Relaxed point defects in Ca5Si2CO11 (P21/c)

Each is one defect in a periodic cell, named by the atoms that it adds and removes. Nearby atoms may have rearranged, and its site needn't be the most stable one. Unless it was free, the lattice is the bulk crystal's, which may come from another functional.

One interstitial O atom (C4Ca20O45Si8), relaxed in r2SCAN with the lattice free:
77
Lattice="0.0436 6.7339 0.0252 -2.0315 0.0251 10.2819 16.1774 0.066 -10.26" pbc="T T T"
O 15.542 5.678 -9.242
O 13.931 1.543 -8.014
Ca 15.041 3.808 -7.843
O 11.837 1.411 -7.283
Ca 10.771 3.479 -6.468
O 14.929 5.685 -6.368
O 12.988 3.922 -6.203
Ca 10.62 6.735 -5.564
Ca 13.607 1.799 -5.382
Si 13.745 5.124 -5.394
O 9.252 4.562 -5.04
O 12.792 6.341 -4.871
O 11.187 2.165 -4.366
O 14.54 4.509 -4.1
O 7 5.273 -3.841
O 9.204 0.09 -3.658
Ca 8.807 2.326 -3.651
Si 8.63 5.32 -3.726
C 11.655 2.095 -3.159
O 12.906 1.981 -2.959
O 6.238 1.28 -2.729
Ca 14.134 6.394 -2.651
O 9.07 4.543 -2.375
O 10.83 2.106 -2.164
C 3.521 5.517 -1.906
O 6.074 3.509 -1.361
Ca 6.341 5.779 -1.364
Si 6.604 1.971 -1.316
Ca 9.825 6.753 -1.31
O 13.949 4.501 -1.188
O 8.221 1.816 -1.143
O 12.054 6.338 -1.113
O 3.97 5.529 -0.679
Ca 9.561 3.524 -0.425
Ca 12.615 1.78 -0.328
Si 12.744 5.12 -0.278
O 5.901 1.183 -0.064
O 2.432 2.867 -0.137
O 8.268 5.718 0.114
O 11.724 3.945 0.223
Si 1.397 1.684 0.293
Ca 1.557 5.032 0.316
Ca 4.601 3.41 0.497
O 10.227 1.344 0.81
O 2.065 0.461 1.141
O 0.158 2.275 1.182
O 6 5.112 1.341
Ca 4.314 0.156 1.399
Si 7.625 4.972 1.425
Ca 7.825 1.183 1.469
O 8.165 3.438 1.487
C 10.658 1.436 2.026
O 3.379 4.782 2.221
O 5.05 2.323 2.411
Ca 0.012 0.341 2.582
O 8.127 5.706 2.778
O 1.262 4.687 2.881
C 2.499 4.682 3.165
O 4.884 0.111 3.771
Si 5.512 1.615 3.792
Ca 5.296 4.59 3.761
O 7.145 1.683 3.871
O -0.304 2.358 4.17
O 2.905 4.609 4.394
O 1.233 0.202 4.646
O 4.937 2.442 5.083
Si 0.388 1.415 5.284
Ca 0.506 4.85 5.259
Ca 3.444 0.251 5.671
O 1.699 2.142 6.029
O -0.77 1.066 6.338
Ca 3.469 3.512 6.593
O 1.207 3.263 6.856
O 2.345 5.678 7.418
Ca -0.932 2.985 7.85
O 0.255 5.361 8.158
O -1.381 1.125 9.236
